Relaxed structures: Ir(111) on CdF2(110) (fluorite structure)

The metal film is strained to fit the substrate, and the learned potential PET-MAD placed it. DFT then relaxed the substrate's upper half and the film's two nearest planes, with the rest of the film rigid.

The interface (25 Cd, 50 F and 64 Ir atoms), relaxed in r2SCAN+rVV10:
139
Lattice="0 5.3644 0 -18.9661 0 0 0 0 27.8103" pbc="T T F"
F -17.07 1.272 5.501
F -13.277 1.272 5.501
F -9.484 1.272 5.501
F -5.691 1.272 5.501
F -1.897 1.272 5.501
F -17.07 4.088 5.5
F -13.277 4.088 5.5
F -9.483 4.088 5.5
F -5.69 4.088 5.5
F -1.897 4.088 5.5
Cd -15.174 5.362 5.671
Cd -11.38 5.362 5.671
Cd -7.587 5.362 5.671
Cd -3.794 5.362 5.671
Cd -0.001 5.362 5.671
Cd -17.07 2.681 7.365
Cd -13.277 2.681 7.365
Cd -9.483 2.681 7.365
Cd -5.69 2.681 7.365
Cd -1.897 2.681 7.365
F -15.173 1.361 7.457
F -11.38 1.361 7.457
F -7.587 1.361 7.457
F -3.794 1.361 7.457
F -0.001 1.361 7.457
F -15.173 4 7.458
F -11.38 4 7.458
F -7.587 4 7.458
F -3.793 4 7.458
F 0 4 7.458
Cd -15.173 0 9.329
Cd -11.38 0 9.329
Cd -7.586 0 9.329
Cd -3.793 0 9.329
Cd 0 0 9.329
F -17.07 1.341 9.329
F -13.276 1.341 9.329
F -9.483 1.341 9.329
F -5.69 1.341 9.329
F -1.897 1.341 9.329
F -17.07 4.023 9.329
F -13.276 4.023 9.329
F -9.483 4.023 9.329
F -5.69 4.023 9.329
F -1.897 4.023 9.329
F -15.196 1.345 11.169
F -11.428 1.316 11.183
F -7.486 1.312 11.197
F -0.017 1.427 11.195
Cd -17.047 2.73 11.203
F -15.079 4.037 11.216
F -7.719 4.002 11.201
F -0.081 4.115 11.236
F -3.865 1.48 11.34
Cd -13.295 2.635 11.266
Cd -9.473 2.599 11.262
Cd -1.876 2.741 11.265
Cd -5.748 2.758 11.251
F -3.597 4.152 11.256
F -11.364 3.965 11.362
F -5.634 4.469 12.678
F -9.511 0.965 12.824
F -17.098 4.138 12.929
Cd -18.841 0.176 13.048
F -13.324 1.085 12.985
Cd -3.724 0.134 13.111
F -16.967 1.502 13.09
Cd -11.441 5.31 13.113
Cd -7.598 5.322 13.108
Cd -15.242 5.364 13.073
F -1.791 1.691 13.299
F -13.515 3.671 13.418
F -1.78 4.351 13.382
F -6.32 1.929 13.48
F -9.099 3.519 13.458
Ir -6.502 2.003 15.603
Ir -1.78 1.973 15.623
Ir -8.928 3.342 15.607
Ir -13.635 3.354 15.603
Ir -1.777 4.641 15.642
Ir -18.371 0.649 15.711
Ir -13.629 0.677 15.662
Ir -8.905 0.665 15.675
Ir -4.162 0.654 15.703
Ir -16.037 1.994 15.667
Ir -11.276 1.994 15.682
Ir -18.363 3.329 15.685
Ir -4.169 3.342 15.684
Ir -16.028 4.669 15.698
Ir -11.272 4.683 15.711
Ir -6.503 4.684 15.676
Ir -2.582 0.64 17.828
Ir -7.335 0.657 17.817
Ir -14.44 2.014 17.804
Ir -9.692 2.009 17.839
Ir -4.97 2.001 17.842
Ir -0.23 1.998 17.837
Ir -12.078 3.334 17.837
Ir -7.336 3.327 17.79
Ir -2.581 3.32 17.823
Ir -14.439 4.688 17.825
Ir -0.231 4.675 17.84
Ir -16.803 0.657 17.874
Ir -12.076 0.66 17.858
Ir -16.809 3.33 17.865
Ir -9.689 4.676 17.85
Ir -4.958 4.671 17.867
Ir -15.243 0.655 20.025
Ir -10.502 0.655 20.025
Ir -5.76 0.655 20.025
Ir -1.019 0.655 20.025
Ir -17.614 1.996 20.025
Ir -12.872 1.996 20.025
Ir -8.131 1.996 20.025
Ir -3.389 1.996 20.025
Ir -15.243 3.337 20.025
Ir -10.502 3.337 20.025
Ir -5.76 3.337 20.025
Ir -1.019 3.337 20.025
Ir -17.614 4.678 20.025
Ir -12.872 4.678 20.025
Ir -8.131 4.678 20.025
Ir -3.389 4.678 20.025
Ir -18.404 0.655 22.239
Ir -13.663 0.655 22.239
Ir -8.921 0.655 22.239
Ir -4.18 0.655 22.239
Ir -16.033 1.996 22.239
Ir -11.292 1.996 22.239
Ir -6.55 1.996 22.239
Ir -1.809 1.996 22.239
Ir -18.404 3.337 22.239
Ir -13.663 3.337 22.239
Ir -8.921 3.337 22.239
Ir -4.18 3.337 22.239
Ir -16.033 4.678 22.239
Ir -11.292 4.678 22.239
Ir -6.55 4.678 22.239
Ir -1.809 4.678 22.239

The substrate's slab alone (25 Cd and 50 F atoms), relaxed in r2SCAN+rVV10:
75
Lattice="0 5.3644 0 -18.9661 0 0 0 0 27.8103" pbc="T T F"
F -17.07 1.272 5.501
F -13.277 1.272 5.501
F -9.484 1.272 5.501
F -5.691 1.272 5.501
F -1.897 1.272 5.501
F -17.07 4.088 5.5
F -13.277 4.088 5.5
F -9.483 4.088 5.5
F -5.69 4.088 5.5
F -1.897 4.088 5.5
Cd -15.174 5.362 5.67
Cd -11.38 5.362 5.67
Cd -7.587 5.362 5.67
Cd -3.794 5.362 5.67
Cd -0.001 5.362 5.67
Cd -17.07 2.681 7.365
Cd -13.277 2.681 7.365
Cd -9.483 2.681 7.365
Cd -5.69 2.681 7.365
Cd -1.897 2.681 7.365
F -15.173 1.361 7.457
F -11.38 1.361 7.457
F -7.587 1.361 7.457
F -3.794 1.361 7.457
F -0.001 1.361 7.457
F -15.173 4 7.458
F -11.38 4 7.458
F -7.587 4 7.458
F -3.793 4 7.458
F 0 4 7.458
Cd -15.173 0 9.329
Cd -11.38 0 9.329
Cd -7.586 0 9.329
Cd -3.793 0 9.329
Cd 0 0 9.329
F -17.07 1.341 9.329
F -13.276 1.341 9.329
F -9.483 1.341 9.329
F -5.69 1.341 9.329
F -1.897 1.341 9.329
F -17.07 4.023 9.329
F -13.276 4.023 9.329
F -9.483 4.023 9.329
F -5.69 4.023 9.329
F -1.897 4.023 9.329
F -15.173 1.361 11.2
F -11.38 1.361 11.2
F -7.587 1.361 11.2
F -3.793 1.361 11.2
F 0 1.361 11.2
F -15.173 4.001 11.2
F -11.38 4.001 11.2
F -7.587 4.001 11.2
F -3.794 4.001 11.2
F -0.001 4.001 11.2
Cd -17.07 2.681 11.293
Cd -13.277 2.681 11.293
Cd -9.483 2.681 11.293
Cd -5.69 2.681 11.293
Cd -1.897 2.681 11.293
Cd -15.173 5.363 12.985
Cd -11.38 5.363 12.985
Cd -7.587 5.363 12.985
Cd -3.794 5.363 12.985
Cd -0.001 5.363 12.985
F -17.07 1.273 13.156
F -13.276 1.273 13.156
F -9.483 1.273 13.156
F -5.69 1.273 13.156
F -1.897 1.273 13.156
F -17.07 4.09 13.156
F -13.277 4.09 13.156
F -9.484 4.09 13.156
F -5.691 4.09 13.156
F -1.898 4.09 13.156

The strained film alone (64 Ir atoms), relaxed in r2SCAN+rVV10:
64
Lattice="0 5.3644 0 -18.9661 0 0 0 0 27.8103" pbc="T T F"
Ir -18.266 0.264 15.51
Ir -13.525 0.264 15.51
Ir -8.783 0.264 15.51
Ir -4.042 0.264 15.51
Ir -15.896 1.605 15.51
Ir -11.154 1.605 15.51
Ir -6.412 1.605 15.51
Ir -1.671 1.605 15.51
Ir -18.266 2.946 15.51
Ir -13.525 2.946 15.51
Ir -8.783 2.946 15.51
Ir -4.042 2.946 15.51
Ir -15.896 4.287 15.51
Ir -11.154 4.287 15.51
Ir -6.412 4.287 15.51
Ir -1.671 4.287 15.51
Ir -16.698 0.265 17.688
Ir -11.956 0.265 17.688
Ir -7.214 0.265 17.688
Ir -2.473 0.265 17.688
Ir -14.327 1.607 17.688
Ir -9.585 1.607 17.688
Ir -4.844 1.607 17.688
Ir -0.102 1.607 17.688
Ir -16.698 2.948 17.688
Ir -11.956 2.948 17.688
Ir -7.214 2.948 17.688
Ir -2.473 2.948 17.688
Ir -14.327 4.289 17.688
Ir -9.585 4.289 17.688
Ir -4.844 4.289 17.688
Ir -0.102 4.289 17.688
Ir -15.129 0.267 19.866
Ir -10.387 0.267 19.866
Ir -5.646 0.267 19.866
Ir -0.904 0.267 19.866
Ir -17.5 1.608 19.866
Ir -12.758 1.608 19.866
Ir -8.017 1.608 19.866
Ir -3.275 1.608 19.866
Ir -15.129 2.949 19.866
Ir -10.387 2.949 19.866
Ir -5.646 2.949 19.866
Ir -0.904 2.949 19.866
Ir -17.5 4.29 19.866
Ir -12.758 4.29 19.866
Ir -8.017 4.29 19.866
Ir -3.275 4.29 19.866
Ir -18.29 0.267 22.08
Ir -13.549 0.267 22.08
Ir -8.807 0.267 22.08
Ir -4.065 0.267 22.08
Ir -15.919 1.608 22.08
Ir -11.178 1.608 22.08
Ir -6.436 1.608 22.08
Ir -1.695 1.608 22.08
Ir -18.29 2.949 22.08
Ir -13.549 2.949 22.08
Ir -8.807 2.949 22.08
Ir -4.065 2.949 22.08
Ir -15.919 4.29 22.08
Ir -11.178 4.29 22.08
Ir -6.436 4.29 22.08
Ir -1.695 4.29 22.08
